Relaxed surfaces of CaBiO3 (P21/c)

Miller indices refer to the conventional cell with roughly a = 5.8 Å, b = 6.0 Å, c = 10.1 Å, beta = 124.6°. A slab's termination, or an adsorbate's site, needn't be the most stable one. Unless it was free, the lattice is the bulk crystal's, which may come from another functional.

A (001) slab (8 Bi, 8 Ca and 24 O atoms), relaxed in r2SCAN+rVV10 with the first 17 atoms held:
40
Lattice="5.7217 0 0 0 6.0027 0 0 0 30.2828" pbc="T T F"
Ca 0.136 3.348 11.814
O 3.663 2.584 11.894
O 1.909 4.753 13.19
O 1.191 1.918 13.334
Bi 0.052 0 13.842
Bi 2.913 3.001 13.842
O 4.634 4.085 14.349
O 3.916 1.25 14.493
O 2.162 3.418 15.789
Ca 5.69 2.654 15.869
O 0.828 0.417 16.033
Ca 3.022 5.656 15.954
O 4.796 4.251 17.329
O 4.078 1.083 17.474
Bi 0.078 0 17.981
Bi 2.938 3.001 17.981
O 1.799 4.919 18.489
O 0.719 0.513 7.648
O 2.207 3.469 7.588
Ca 0.157 2.704 7.816
Ca 2.76 5.659 7.79
O 4.68 4.416 8.797
O 4.01 1.238 8.914
Bi 5.706 0.104 9.556
Bi 2.91 3.094 9.571
O 0.854 2.003 10.108
O 1.8 5.165 10.052
O 5.011 5.628 11.523
Ca 2.82 0.368 11.738
O 1.065 1.777 18.562
O 3.747 2.537 20.033
Ca 2.821 0.261 20.133
Ca 0.201 3.306 20.131
O 5.128 5.619 20.101
O 1.311 1.711 21.443
O 1.839 4.514 21.425
Bi 3.028 2.891 21.926
Bi 5.676 5.97 22.195
O 3.785 1.004 22.406
O 4.716 3.932 22.418

A (011) slab (24 Bi, 24 Ca and 72 O atoms), relaxed in r2SCAN+rVV10 with the first 48 atoms held:
120
Lattice="11.4433 0 0 5.6699 10.2265 0 0 0 29.5995" pbc="T T F"
O 4.692 2.851 11.741
O 10.414 2.851 11.741
Bi 2.835 1.59 12.37
Bi 8.557 1.59 12.37
Bi 5.67 6.703 12.37
Bi 11.392 6.703 12.37
O 0.978 0.329 12.999
O 6.699 0.329 12.999
O 2.058 3.609 13.319
O 7.78 3.609 13.319
Ca 8.421 8.617 13.329
Ca 14.143 8.617 13.329
O 4.53 5.166 13.625
O 10.252 5.166 13.625
O 7.527 6.497 13.764
O 13.249 6.497 13.764
Ca 5.586 3.096 13.891
Ca 11.308 3.096 13.891
O 4.893 8.233 13.994
O 10.615 8.233 13.994
O 3.975 0.875 14.221
O 9.696 0.875 14.221
Bi 2.809 4.941 14.8
Bi 8.531 4.941 14.8
Bi 5.644 10.055 14.8
Bi 11.366 10.055 14.8
O 7.365 9.008 15.379
O 13.087 9.008 15.379
O 6.447 1.65 15.606
O 12.168 1.65 15.606
Ca 5.754 6.787 15.709
Ca 11.475 6.787 15.709
O 3.813 3.385 15.835
O 9.534 3.385 15.835
O 6.809 4.716 15.975
O 12.531 4.716 15.975
Ca 2.919 1.266 16.271
Ca 8.64 1.266 16.271
O 3.56 6.274 16.281
O 9.281 6.274 16.281
O 10.362 9.554 16.601
O 16.084 9.554 16.601
Bi 5.67 3.18 17.23
Bi 11.392 3.18 17.23
Bi 8.505 8.293 17.23
Bi 14.226 8.293 17.23
O 6.648 7.032 17.859
O 12.369 7.032 17.859
Bi 11.616 0.371 7.703
O 12.584 2.197 7.686
Bi 8.351 5.445 7.661
O 7.016 3.939 8.165
Ca 7.954 1.68 8.607
O 7.375 7.045 8.596
Ca 3.076 2.012 8.768
O 13.834 6.902 8.764
O 10.2 8.552 8.947
Ca 5.036 6.43 9.023
O 10.324 1.334 9.121
O 5.427 1.636 9.097
O 9.735 5.157 9.138
O 16.244 8.738 9.07
O 7.397 10.116 9.094
Ca 11.59 6.785 9.192
O 13.129 9.876 9.154
O 4.07 4.293 9.282
Bi 11.379 3.243 9.817
Bi 8.447 8.425 9.924
Bi 14.368 8.479 9.925
Bi 5.783 3.43 10.025
O 1.829 2.55 10.58
O 7.688 2.704 10.574
Ca 11.362 10.108 10.632
O 6.431 5.296 10.761
Ca 5.678 10.159 10.912
O 12.017 5.304 10.977
O 3.853 6.883 11.129
O 12.46 8.108 11.243
Ca 2.837 4.74 11.298
O 6.927 8.225 11.328
O 9.168 9.915 11.32
Ca 8.708 4.797 11.385
O 9.539 7.03 11.417
O 14.964 9.739 11.511
O 2.097 0.144 18.089
O 7.522 2.853 18.182
Ca 8.354 5.086 18.214
O 10.134 1.657 18.271
Ca 14.225 5.142 18.301
O 13.564 10.194 18.28
O 4.602 1.775 18.356
O 1.765 2.999 18.471
O 5.045 4.579 18.622
Ca 5.61 9.951 18.687
O 10.63 4.586 18.838
O 9.374 7.178 19.026
O 15.233 7.333 19.02
Ca 11.369 10.002 18.968
Bi 11.279 6.453 19.574
Bi 2.693 1.404 19.674
Bi 8.614 1.458 19.676
Bi 5.682 6.64 19.783
O 12.992 5.59 20.317
O 3.933 0.006 20.445
Ca 5.471 3.098 20.407
O 0.817 1.145 20.529
O 7.327 4.726 20.462
O 11.634 8.247 20.503
O 6.737 8.548 20.478
O 15.335 9.994 20.505
Ca 12.026 3.452 20.576
O 6.862 1.331 20.653
O 3.227 2.981 20.835
Ca 13.985 7.871 20.831
O 9.687 2.838 21.003
Ca 9.107 8.202 20.993
O 10.046 5.944 21.434
Bi 8.71 4.437 21.938
O 4.478 7.686 21.914
Bi 5.446 9.511 21.896

A (010) slab (8 Bi, 8 Ca and 24 O atoms), relaxed in r2SCAN+rVV10 with the first 16 atoms held:
40
Lattice="5.7217 0 0 -0.0518 8.2794 0 0 0 26.5232" pbc="T T F"
O 3.612 1.948 11.344
Ca 5.586 6.252 11.414
Bi 2.861 0 11.761
Bi 2.835 4.14 11.761
Ca 0.084 2.027 12.108
O 2.058 6.332 12.178
O 4.53 7.772 12.844
O 4.692 4.792 13.011
O 1.857 0.652 13.513
O 1.695 3.632 13.679
O 4.945 2.192 14.345
Ca 2.919 6.167 14.415
Bi 0 0 14.762
Bi -0.026 4.14 14.762
Ca 2.751 2.112 15.109
O 0.725 6.088 15.179
O 2.021 3.992 7.92
O 2.261 0.199 8.035
O 5.293 2.194 8.392
Ca 2.891 6.282 8.599
Bi 0.309 0.061 8.663
Ca 3.081 2.148 8.904
Bi 0.249 4.093 8.868
O 0.712 6.145 9.188
O 4.116 4.557 9.67
O 3.905 7.492 10.21
O 1.008 0.426 10.678
O 0.928 3.613 10.737
O 3.842 4.566 15.846
O 3.763 7.753 15.786
O 1.07 3.352 16.313
O 1.281 0.417 16.853
O 3.598 2.005 17.335
Ca 0.194 6.287 17.619
Bi 3.084 8.233 17.656
Ca 0.056 2.142 17.924
Bi 3.144 4.201 17.86
O 2.406 6.333 18.132
O 5.095 4.339 18.489
O 4.856 8.132 18.603

A (10-3) slab (16 Bi, 16 Ca and 48 O atoms), relaxed in r2SCAN+rVV10 with the first 30 atoms held:
80
Lattice="6.0027 0 0 0 14.1664 0 0 0 28.4403" pbc="T T F"
O 1.083 10.033 11.954
O 3.418 7.493 12.201
Ca 0.347 0.998 12.526
Bi 0 4.643 12.548
O 4.251 10.531 12.491
Bi 0 11.726 12.548
Ca 5.656 8.288 12.57
O 1.752 12.921 12.606
O 2.584 1.792 12.896
O 4.919 13.419 13.142
O 1.918 5.271 13.626
O 5.586 2.732 13.873
Ca 3.348 3.526 14.242
O 4.753 5.769 14.163
Bi 3.001 6.964 14.22
Ca 2.654 10.402 14.198
Bi 3.001 14.047 14.22
O 1.25 8.16 14.278
O 0.417 11.197 14.568
O 4.085 8.657 14.814
O 1.083 0.509 15.298
O 3.418 12.136 15.545
O 4.251 1.007 15.835
Bi 0 2.202 15.892
O 1.752 3.398 15.95
Ca 0.347 5.641 15.87
Bi 0 9.285 15.892
Ca 5.656 12.93 15.914
O 2.584 6.435 16.24
O 4.919 3.896 16.486
Bi 2.923 11.891 7.635
O 0.931 12.285 7.765
Ca 2.539 1.534 7.865
O 0.357 1.881 7.931
O 3.626 13.755 8.221
O 1.25 5.587 8.727
Ca 5.735 3.812 9.019
Bi 5.884 0.138 9.065
O 3.479 3.079 9.06
O 4.487 5.887 9.199
O 1.594 8.571 9.288
Bi 0.077 7.094 9.392
Ca 0.415 10.642 9.397
O 2.755 11.256 9.641
O 4.966 8.858 9.889
O 1.81 0.726 10.268
Ca 2.721 5.62 10.551
O 5.565 12.31 10.607
O 4.7 1.053 10.805
Bi 3.034 9.338 10.829
Bi 3.007 2.369 10.925
Ca 3.337 13.138 10.884
O 1.175 3.531 10.961
O 0.534 6.603 11.363
O 3.984 4.027 11.759
O 1.923 9.947 17.058
O 5.753 7.444 17.302
O 4.768 10.419 17.426
Bi 3.068 11.615 17.541
Bi 2.948 4.582 17.582
Ca 2.823 1.044 17.735
Ca 3.381 8.111 17.694
O 1.148 12.628 17.71
O 0.434 1.453 17.863
O 4.22 13.287 18.125
O 0.966 4.912 18.374
O 3.367 2.963 18.74
O 3.974 5.927 18.846
Ca 0.362 10.401 19.078
Ca 5.535 3.025 19.192
Bi 5.992 6.731 19.246
Bi 0.251 13.858 19.25
O 1.787 8.442 19.514
O 4.743 8.773 19.727
O 2.728 11.176 19.734
O 2.042 0.317 19.865
O 4.991 0.945 20.232
O 5.723 12.2 20.356
Ca 3.642 13.218 20.55
Bi 3.109 9.364 20.778

A (111) slab (16 Bi, 16 Ca and 48 O atoms), relaxed in r2SCAN+rVV10 with the first 32 atoms held:
80
Lattice="8.2928 0 0 -0.4331 11.6851 0 0 0 26.2103" pbc="T T F"
O 1.918 8.752 10.927
Ca 1.944 6.027 11.389
O 2.123 2.115 11.519
Ca 5.956 5.988 11.548
Bi 0.163 2.917 11.638
Bi 4.309 2.917 11.638
Bi -0.054 8.76 11.638
Bi 4.093 8.76 11.638
Ca 2.229 11.532 11.728
O 6.495 3.719 11.756
Ca 6.242 11.493 11.887
O 6.267 8.768 12.349
O 0.163 10.727 12.424
O 3.716 6.741 12.741
O 4.912 1.042 12.802
O 0.983 4.478 12.831
O 8.052 1.87 13.408
O 3.255 10.119 13.379
O 0.522 7.856 13.469
O 4.075 3.871 13.787
O 6.263 5.83 13.861
Ca 6.289 3.104 14.323
Ca 2.009 3.066 14.482
O 6.035 10.878 14.454
Bi 0.145 5.837 14.572
Bi 4.291 5.837 14.572
Bi -0.071 11.68 14.572
Bi 4.075 11.68 14.572
O 2.547 0.797 14.691
Ca 6.574 8.609 14.662
Ca 2.294 8.57 14.822
O 2.32 5.845 15.284
O 3.308 4.403 7.616
O 0.292 2.144 7.87
O 7.955 8.028 7.867
O 3.689 9.751 8.017
O 5.907 11.482 8.069
Ca 6.043 9.056 8.499
Bi 0.124 0.236 8.613
Bi -0.017 6.116 8.584
Ca 1.627 9.001 8.67
O 6.113 5.212 8.756
Bi 4.077 5.798 8.793
Bi 3.981 11.61 8.809
Ca 2.242 2.831 8.851
Ca 6.712 2.993 8.862
O 2.19 6.755 9.025
O 4.564 1.973 9.228
O 2.372 0.086 9.293
O 4.895 7.477 9.793
O 0.564 4.056 9.973
O 7.572 9.852 10.012
O 7.617 1.302 10.391
O 3.804 4.871 10.626
O 8.018 6.792 10.712
O 4.376 10.864 10.689
O -0.139 3.733 15.521
O 4.513 7.805 15.499
O 0.434 9.726 15.584
O 5.347 1.61 15.819
O 4.959 4.745 16.199
O 3.674 10.541 16.238
O 7.636 7.12 16.418
O 2.299 2.826 16.917
O 0.107 0.939 16.982
O 2.048 7.842 17.186
Ca 5.818 11.604 17.349
Ca 2.429 0.081 17.359
Bi 0.256 2.987 17.402
Bi 0.161 8.8 17.417
Ca 2.611 5.596 17.54
O 6.418 9.385 17.454
Bi 4.547 2.676 17.597
Bi 4.255 8.481 17.626
Ca 6.488 5.541 17.711
O 6.624 3.115 18.141
O 0.549 4.846 18.193
O 4.379 0.768 18.341
O 4.576 6.57 18.343
O 0.929 10.194 18.594

A (012) slab (16 Bi, 16 Ca and 48 O atoms), relaxed in r2SCAN+rVV10 with the first 30 atoms held:
80
Lattice="5.7217 0 0 -0.0518 14.5835 0 0 0 28.0767" pbc="T T F"
O 4.744 1.519 11.549
Ca 2.751 11.368 11.538
O 0.777 4.04 11.713
O 1.857 9.224 11.834
O 4.582 8.016 12.409
Ca 5.638 5.976 12.848
O 1.747 1.411 12.883
O 3.612 13.116 12.943
Bi 0.026 2.591 13.08
Bi 0 9.883 13.08
O 2.11 6.65 13.216
O 4.026 3.771 13.277
Ca 0.084 13.791 13.312
O 1.14 11.75 13.751
O 3.865 10.542 14.326
O 4.997 1.142 14.447
O 1.03 3.663 14.611
Ca 2.971 8.398 14.622
Bi 2.887 5.062 14.784
Bi 2.861 12.354 14.784
Ca 2.803 1.726 14.946
O 4.744 6.461 14.956
O 0.777 8.982 15.121
O 1.857 14.166 15.242
O 4.582 12.957 15.816
O 1.747 6.353 16.29
Ca 5.638 10.917 16.256
O 3.663 3.474 16.351
Bi 0.052 0.241 16.488
Bi 0.026 7.533 16.488
O 4.161 0.791 7.687
O 1.346 8.273 7.932
Bi 3.081 2.515 7.965
Bi 2.825 9.702 8.019
Ca 3.198 13.384 7.998
O 4.832 5.825 8.128
O 4.558 11.385 8.247
Ca 2.655 6.427 8.348
O 1.023 13.609 8.473
O 1.825 4.427 9.007
O 4.625 3.132 9.336
Ca 5.696 0.927 9.416
O 1.736 10.805 9.447
O 3.629 8.31 9.533
O 2.168 1.691 9.678
Bi 5.686 4.922 9.685
Bi 0.082 12.219 9.661
Ca 0.158 8.816 9.807
O 4.18 13.554 10.019
O 1.098 6.74 10.451
O 4.03 5.622 10.989
Ca 2.948 3.456 11.141
O 5.015 10.761 11.056
O 1.121 13.102 11.275
Bi 2.925 0.126 11.383
Bi 2.867 7.438 11.408
O 4.064 8.893 16.642
O 2.185 11.454 16.707
Ca 0.098 4.062 16.753
O 1.262 2.071 16.965
O 3.925 0.913 17.612
O 1.224 8.694 17.844
O 5.03 6.107 17.98
Bi 2.875 2.708 18.225
Bi 2.968 10.029 18.196
Ca 3.005 13.452 18.182
Ca 2.784 6.769 18.424
O 4.582 11.42 18.353
O 1.785 4.609 18.503
O 0.812 13.775 18.587
O 4.741 3.301 18.945
O 3.857 8.654 19.421
Ca 5.565 1.213 19.543
O 1.69 10.847 19.558
O 1.946 1.99 19.849
Bi 0.245 5.169 19.83
Ca 0.324 8.895 19.905
Bi 5.646 12.463 19.954
O 1.27 6.94 20.149
O 4.203 13.911 20.063

A (10-2) slab (12 Bi, 12 Ca and 36 O atoms), relaxed in r2SCAN+rVV10 with the first 26 atoms held:
60
Lattice="6.0027 0 0 0 10.0936 0 0 0 29.0998" pbc="T T F"
O 4.753 3.8 11.753
O 4.251 8.847 11.753
Bi 3.001 4.909 12.203
Bi 0 9.956 12.203
O 1.752 0.971 12.654
O 1.25 6.018 12.654
O 4.919 1.263 13.325
Ca 0.347 3.114 13.321
O 4.085 6.31 13.325
Ca 2.654 8.16 13.321
O 2.584 3.741 13.933
O 0.417 8.787 13.933
Bi 3.001 1.499 14.55
Bi 0 6.545 14.55
O 5.586 4.303 15.167
O 3.418 9.35 15.167
O 1.083 1.734 15.775
Ca 3.348 4.93 15.778
O 1.918 6.781 15.775
Ca 5.656 9.977 15.778
O 4.251 2.026 16.446
O 4.753 7.073 16.446
Bi 0 3.135 16.897
Bi 3.001 8.182 16.897
O 1.752 4.244 17.347
O 1.25 9.291 17.347
Bi 2.991 1.651 7.697
O 0.968 1.837 7.938
O 2.026 7.812 8.443
Ca 2.627 5.501 8.567
O 3.519 3.318 8.741
Ca 0.569 9.716 8.871
O 0.553 5.209 9.134
O 5.028 8.138 9.069
O 2.834 0.388 9.426
Bi 0.08 3.278 9.715
Bi 3.242 8.414 9.935
O 5.59 0.919 10.506
O 3.448 6.25 10.527
Ca 5.913 6.66 10.725
O 1.359 8.585 11.114
Ca 3.403 1.785 11.192
O 1.748 3.457 11.23
O 4.749 4.587 17.87
Ca 0.401 6.259 17.908
O 4.36 9.553 17.986
Ca 2.911 1.384 18.375
O 0.446 1.794 18.573
O 2.589 7.125 18.593
Bi 0.241 9.724 19.165
Bi 3.081 4.766 19.385
O 5.835 7.656 19.673
O 3.555 2.835 19.965
O 2.027 10 20.031
Ca 3.57 8.421 20.228
O 0.518 4.726 20.359
Ca 5.628 2.543 20.533
O 5.027 0.232 20.657
O 3.969 6.207 21.162
Bi 5.992 6.393 21.403

A (10-1) slab (8 Bi, 8 Ca and 24 O atoms), relaxed in r2SCAN+rVV10 with the first 16 atoms held:
40
Lattice="6.0027 0 0 0 8.2796 0 0 0 25.8877" pbc="T T F"
O 3.418 1.997 10.751
Ca 0.347 6.22 11.417
Bi 3.001 0.054 11.513
Bi 3.001 4.193 11.513
Ca 5.656 2.167 11.61
O 2.584 6.39 12.276
O 1.25 0.712 12.513
O 1.083 3.693 12.656
O 4.085 0.572 13.232
O 4.251 3.553 13.375
O 5.586 6.155 13.611
Ca 2.654 2.098 14.278
Bi 0 0.072 14.374
Bi 0 4.211 14.374
Ca 3.348 6.324 14.471
O 0.417 2.268 15.137
O 3.69 0.193 7.849
O 3.834 3.822 8.064
O 5.352 6.128 8.097
Ca 3.001 6.313 8.442
Bi 5.626 8.271 8.542
Ca 2.626 1.984 8.644
Bi 5.68 4.198 8.804
O 0.303 2.226 9.155
O 1.556 4.8 9.486
O 1.84 7.752 9.911
O 4.902 7.841 10.537
O 5.065 4.479 10.733
O 2.063 8.065 15.154
O 1.901 4.703 15.351
O 4.842 4.793 15.977
O 4.557 7.745 16.402
O 3.304 2.039 16.733
Bi 2.679 0.067 17.083
Ca 5.627 2.281 17.243
Bi 2.625 4.274 17.345
Ca 0 6.231 17.446
O 0.833 0.443 17.823
O 2.35 6.417 17.791
O 0.689 4.072 18.039

A (100) slab (12 Bi, 12 Ca and 36 O atoms), relaxed in r2SCAN+rVV10 with the first 26 atoms held:
60
Lattice="6.0027 0 0 0 10.0348 0 0 0 30.1448" pbc="T T F"
O 2.584 3.154 12.231
O 0.417 8.171 12.231
Bi 0 0.168 12.712
Bi 3.001 5.185 12.712
O 5.586 2.199 13.193
O 3.418 7.217 13.193
O 1.752 0.139 13.908
O 1.25 5.156 13.908
Ca 3.348 1.849 13.996
Ca 5.656 6.866 13.996
O 4.085 4.632 14.419
O 4.919 9.649 14.419
Bi 0 3.569 15.072
Bi 3.001 8.586 15.072
O 1.918 2.506 15.726
O 1.083 7.524 15.726
Ca 0.347 0.272 16.149
Ca 2.654 5.289 16.149
O 4.753 1.982 16.236
O 4.251 6.999 16.236
O 0.417 4.939 16.952
O 2.584 9.956 16.952
Bi 3.001 1.953 17.433
Bi 0 6.97 17.433
O 3.418 3.984 17.914
O 5.586 9.001 17.914
Bi 0.428 3.281 8.132
O 1.501 1.406 8.375
O 5.494 5.336 9.045
Ca 3.056 6.012 9.178
Ca 0.01 0.026 9.444
O 2.026 3.877 9.38
O 1.304 7.979 9.431
O 5.247 2.439 9.616
O 4.272 7.819 9.863
Bi 2.933 1.955 10.1
Bi 5.955 6.821 10.452
O 1.347 0.644 11.135
O 1.874 5.935 11.116
O 4.395 0.229 11.421
Ca 0.302 3.557 11.45
Ca 2.72 8.603 11.406
O 4.988 5.419 11.819
O 1.986 6.737 18.326
O 1.393 1.892 18.724
Ca 5.721 3.552 18.739
Ca 3.304 8.599 18.695
O 4.348 1.477 19.01
O 4.875 6.22 19.028
Bi 2.954 5.334 19.693
Bi 5.934 0.165 20.045
O 1.27 4.337 20.282
O 2.246 9.716 20.529
Ca 3.011 2.094 20.701
O 4.305 4.177 20.713
O 5.027 8.278 20.765
Ca 0.055 6.144 20.966
O 2.493 6.82 21.1
O 4.502 0.715 21.77
Bi 3.43 8.874 22.012

A (11-1) slab (12 Bi, 12 Ca and 36 O atoms), relaxed in r2SCAN+rVV10 with the first 26 atoms held:
60
Lattice="8.2928 0 0 -0.0357 8.2795 0 0 0 27.7219" pbc="T T F"
Ca 2.044 2.14 11.621
O 8.088 0.535 11.71
O 4.903 4.819 11.652
O 8.097 3.517 11.929
O 4.912 7.801 11.87
Ca 2.662 6.196 11.96
Ca 6.675 6.282 12.099
O 0.596 6.121 13.021
O 2.583 0.687 13.376
O 2.351 3.668 13.365
O 5.364 1.984 13.596
Bi 0.397 0.037 13.861
Bi 4.544 0.037 13.861
Bi 0.379 4.177 13.861
Bi 4.526 4.177 13.861
O 3.688 6.37 14.126
O 6.469 7.667 14.346
O 6.701 4.687 14.357
O 0.163 2.233 14.701
Ca 2.377 2.073 15.622
Ca 6.389 2.158 15.762
O 0.955 4.838 15.793
O 4.14 0.554 15.852
O 0.964 7.819 16.012
O 4.149 3.535 16.07
Ca 7.007 6.215 16.101
O 0.339 4.795 7.906
O 0.522 7.662 7.87
Ca 6.835 6.377 8.115
Ca 2.129 6.147 8.379
O 4.502 6.302 8.746
O 6.519 0.24 9.336
O 0.963 2.107 9.584
O 6.519 3.422 9.606
Bi 0.266 0.127 9.722
Bi 4.38 0.083 9.738
Bi 4.423 4.029 9.741
Bi 0.153 4.097 9.799
O 7.786 6.142 10.172
O 2.139 4.633 10.299
O 2.16 7.725 10.298
O 4.142 2.132 10.792
Ca 6.337 2.023 11.537
Ca 2.715 6.332 16.185
O 4.91 6.223 16.93
O 6.891 0.63 17.424
O 6.912 3.721 17.423
O 1.266 2.212 17.55
Bi 0.606 4.257 17.922
Bi 4.629 4.325 17.981
Bi 0.493 8.228 18
Bi 4.671 8.271 17.984
O 2.532 4.933 18.116
O 8.089 6.247 18.138
O 2.533 8.115 18.386
O 4.55 2.052 18.976
Ca 6.923 2.207 19.343
Ca 2.217 1.977 19.607
O 0.42 3.56 19.816
O 0.237 0.692 19.851

A (110) slab (12 Bi, 12 Ca and 36 O atoms), relaxed in r2SCAN+rVV10 with the first 24 atoms held:
60
Lattice="8.2928 0 0 3.912 9.2408 0 0 0 26.1267" pbc="T T F"
O 8.097 0.297 11.195
O 6.495 6.36 11.221
Bi 4.309 5.562 11.363
Bi 8.456 5.562 11.363
O 4.903 1.586 11.531
O 2.123 4.764 11.506
O 9.276 7.421 11.999
Ca 2.662 2.679 12.424
O 6.263 9.029 12.546
Ca 6.675 2.692 12.587
O 4.912 4.153 13.063
O 4.075 7.148 13.098
Bi 0.379 0.022 13.219
Bi 4.526 0.022 13.219
O 8.888 2.136 13.339
O 8.052 5.131 13.375
O 6.701 0.255 13.891
Ca 6.289 6.592 13.85
Ca 10.301 6.606 14.013
O 3.688 1.864 14.438
O 2.547 4.521 14.931
O 8.061 7.699 14.906
Bi 4.508 3.723 15.074
Bi 8.654 3.723 15.074
Bi 4.303 7.499 7.643
Bi 8.27 7.387 7.733
O 10.442 6.896 7.792
O 6.249 6.496 7.974
O 8.858 3.326 8.197
O 0.978 0.152 8.447
Ca 6.732 4.45 8.819
Ca 2.249 4.754 8.837
O 6.585 1.449 9.058
O 8.613 5.879 9.3
O 8.157 8.682 9.36
Bi 4.407 1.831 9.473
Bi 8.573 1.832 9.535
O 4.492 4.072 9.487
O 3.976 7.078 9.716
Ca 10.358 8.375 10.139
O 2.208 1.85 10.343
Ca 6.011 8.433 10.319
O 7.7 3.575 10.784
O 5.142 8.664 15.119
O 6.505 2.943 15.206
O 5.231 5.73 15.65
O 10.582 7.392 16.21
Ca 6.713 0.867 16.282
Ca 2.457 0.971 16.539
O 1.172 2.743 16.774
Bi 4.388 7.523 16.842
Bi 8.451 7.492 16.878
O 4.35 3.369 17.091
O 4.715 0.215 17.236
O 8.483 5.481 17.258
Ca 2.42 4.62 17.406
O 0.202 0.139 17.527
O 6.455 7.451 17.533
Ca 6.031 5.018 17.674
O 4.058 6.052 18.208
